Relaxed structures: Fm-3m Cu(100) on Fm-3m CdO(100)

9 cells of Cu(100) on 5 of CdO(100), with [01-1] along [01-3]; the film is strained by −1.7% and −1.7% in the plane and +2.2% along its normal. The learned potential PET-MAD placed the film on the substrate, for up to three pairs of terminations. DFT then relaxed up to 6 Å on each side of the interface, with the rest of the substrate held and the rest of the film rigid, and the same atoms of each slab alone.

The interface (Cd50Cu63O50), relaxed in r2SCAN+rVV10:
163
Lattice="3.3274 6.6548 0 -6.6548 3.3274 0 0 0 48" pbc="T T F"
Cd -1.663 1.662 6.917
O -3.328 3.326 6.91
O 0 3.326 6.91
Cd -4.99 4.989 6.917
Cd -1.663 4.989 6.917
Cd 1.665 4.989 6.917
O -3.328 6.654 6.91
O 0 6.654 6.91
O 3.327 6.654 6.91
Cd -1.663 8.317 6.917
Cd -3.33 3.325 9.241
Cd -0.003 3.325 9.241
Cd -3.33 6.653 9.241
Cd -0.003 6.653 9.241
Cd 3.325 6.653 9.241
O -1.668 1.662 9.254
O -4.995 4.989 9.254
O -1.668 4.989 9.254
O 1.66 4.989 9.254
O -1.668 8.317 9.254
O 0 0 11.582
Cd -1.664 1.664 11.582
O -3.327 3.327 11.582
O 0 3.327 11.582
Cd -4.991 4.991 11.582
Cd -1.664 4.991 11.582
Cd 1.664 4.991 11.582
O -3.327 6.655 11.582
O 0 6.655 11.582
Cd -1.664 8.319 11.582
Cd 0 0 13.934
O -1.664 1.664 13.934
Cd -3.327 3.327 13.934
Cd 0 3.327 13.934
O -4.991 4.991 13.934
O -1.664 4.991 13.934
O 1.664 4.991 13.934
Cd -3.327 6.655 13.934
Cd 0 6.655 13.934
O -1.664 8.319 13.934
O 0 0 16.287
Cd -1.664 1.664 16.287
O -3.327 3.327 16.287
O 0 3.327 16.287
Cd -4.991 4.991 16.287
Cd -1.664 4.991 16.287
Cd 1.664 4.991 16.287
O -3.327 6.655 16.287
O 0 6.655 16.287
Cd -1.664 8.319 16.287
Cd 0 0 18.64
O -1.664 1.664 18.64
Cd -3.327 3.327 18.64
Cd 0 3.327 18.64
O -4.991 4.991 18.64
O -1.664 4.991 18.64
O 1.664 4.991 18.64
Cd -3.327 6.655 18.64
Cd 0 6.655 18.64
O -1.664 8.319 18.64
O 0 0 20.993
Cd -1.664 1.664 20.993
O -3.327 3.327 20.993
O 0 3.327 20.993
Cd -4.991 4.991 20.993
Cd -1.664 4.991 20.993
Cd 1.664 4.991 20.993
O -3.327 6.655 20.993
O 0 6.655 20.993
Cd -1.664 8.319 20.993
Cd 0 0 23.346
O -1.664 1.664 23.346
Cd -3.327 3.327 23.346
Cd 0 3.327 23.346
O -4.991 4.991 23.346
O -1.664 4.991 23.346
O 1.664 4.991 23.346
Cd -3.327 6.655 23.346
Cd 0 6.655 23.346
O -1.664 8.319 23.346
Cd -1.661 8.319 25.616
O -0.006 0.02 25.692
Cd -1.662 1.661 25.689
O -3.305 3.335 25.692
O 0.002 3.328 25.68
Cd -4.986 4.991 25.689
Cd -1.665 4.991 25.689
Cd 1.666 4.994 25.688
O -3.345 6.647 25.691
O 0.01 6.635 25.691
O -1.661 8.318 27.85
Cd -3.369 3.306 28.014
Cd 0.004 3.326 27.971
Cd -3.28 6.678 28.01
Cd -0.018 6.7 28.011
Cd -3.3 9.938 28.013
O -1.599 1.632 28.069
O -1.689 4.93 28.07
O 1.605 5.023 28.069
O -4.953 5.053 28.068
Cu -1.127 1.169 30.203
Cu -2.127 4.47 30.196
Cu -4.468 5.506 30.205
Cu 1.167 5.482 30.196
Cu -3.334 2.233 30.442
Cu -5.537 3.3 30.439
Cu -1.072 6.684 30.445
Cu -3.275 7.75 30.441
Cu 0.029 3.322 30.542
Cu -1.662 2.786 32.15
Cu -3.842 3.916 32.12
Cu -0.514 5.012 32.149
Cu -2.762 6.062 32.119
Cu 2.759 6.115 32.117
Cu 0.613 7.194 32.12
Cu 0.566 1.638 32.152
Cu 1.713 3.866 32.151
Cu -1.641 8.319 32.2
Cu -1.092 1.112 33.96
Cu -3.301 2.22 33.959
Cu -5.525 3.328 33.96
Cu 0.026 3.326 33.959
Cu -2.188 4.442 33.96
Cu -4.414 5.537 33.961
Cu 1.141 5.541 33.96
Cu -1.082 6.651 33.959
Cu -3.305 7.76 33.959
Cu 0.58 1.663 35.788
Cu -1.639 2.772 35.788
Cu -3.857 3.881 35.788
Cu 1.689 3.881 35.788
Cu -0.53 4.99 35.788
Cu -2.748 6.099 35.788
Cu 2.798 6.099 35.788
Cu 0.58 7.208 35.788
Cu -1.639 8.317 35.788
Cu -1.084 1.109 37.584
Cu -3.302 2.218 37.584
Cu -5.521 3.327 37.584
Cu 0.025 3.327 37.584
Cu -2.193 4.436 37.584
Cu -4.412 5.545 37.584
Cu 1.134 5.545 37.584
Cu -1.084 6.654 37.584
Cu -3.302 7.763 37.584
Cu 0.578 1.661 39.397
Cu -1.641 2.77 39.397
Cu -3.859 3.879 39.397
Cu 1.687 3.879 39.397
Cu -0.532 4.988 39.397
Cu -2.75 6.097 39.397
Cu 2.796 6.097 39.397
Cu 0.578 7.206 39.397
Cu -1.641 8.315 39.397
Cu -1.085 1.105 41.157
Cu -3.304 2.214 41.157
Cu -5.522 3.323 41.157
Cu 0.024 3.323 41.157
Cu -2.195 4.433 41.157
Cu -4.413 5.542 41.157
Cu 1.133 5.542 41.157
Cu -1.085 6.651 41.157
Cu -3.304 7.76 41.157

The strained slab of Fm-3m Cu(100) alone (Cu63), relaxed in r2SCAN+rVV10:
63
Lattice="3.3274 6.6548 0 -6.6548 3.3274 0 0 0 24" pbc="T T F"
Cu -1.078 1.108 6.574
Cu -3.296 2.217 6.574
Cu -5.515 3.326 6.574
Cu 0.031 3.326 6.574
Cu -2.187 4.435 6.574
Cu -4.406 5.544 6.574
Cu 1.14 5.544 6.574
Cu -1.078 6.654 6.574
Cu -3.296 7.763 6.574
Cu 0.586 1.663 8.345
Cu -1.633 2.772 8.345
Cu -3.851 3.881 8.345
Cu 1.695 3.881 8.345
Cu -0.524 4.99 8.345
Cu -2.742 6.099 8.345
Cu 2.804 6.099 8.345
Cu 0.585 7.208 8.345
Cu -1.633 8.317 8.345
Cu -1.078 1.108 10.166
Cu -3.296 2.217 10.166
Cu -5.515 3.326 10.166
Cu 0.031 3.326 10.166
Cu -2.187 4.436 10.166
Cu -4.405 5.545 10.166
Cu 1.14 5.545 10.166
Cu -1.078 6.654 10.166
Cu -3.296 7.763 10.166
Cu 0.586 1.663 11.998
Cu -1.632 2.772 11.998
Cu -3.851 3.881 11.998
Cu 1.695 3.881 11.998
Cu -0.523 4.99 11.998
Cu -2.742 6.099 11.998
Cu 2.804 6.099 11.998
Cu 0.586 7.208 11.998
Cu -1.632 8.318 11.998
Cu -1.078 1.109 13.795
Cu -3.296 2.218 13.795
Cu -5.514 3.327 13.795
Cu 0.031 3.327 13.795
Cu -2.187 4.436 13.795
Cu -4.405 5.545 13.795
Cu 1.14 5.545 13.795
Cu -1.078 6.654 13.795
Cu -3.296 7.764 13.795
Cu 0.584 1.661 15.607
Cu -1.634 2.77 15.607
Cu -3.853 3.879 15.607
Cu 1.693 3.879 15.607
Cu -0.525 4.988 15.607
Cu -2.744 6.097 15.607
Cu 2.802 6.097 15.607
Cu 0.584 7.207 15.607
Cu -1.634 8.316 15.607
Cu -1.079 1.105 17.368
Cu -3.297 2.215 17.368
Cu -5.516 3.324 17.368
Cu 0.03 3.324 17.368
Cu -2.188 4.433 17.368
Cu -4.407 5.542 17.368
Cu 1.139 5.542 17.368
Cu -1.079 6.651 17.368
Cu -3.297 7.76 17.368
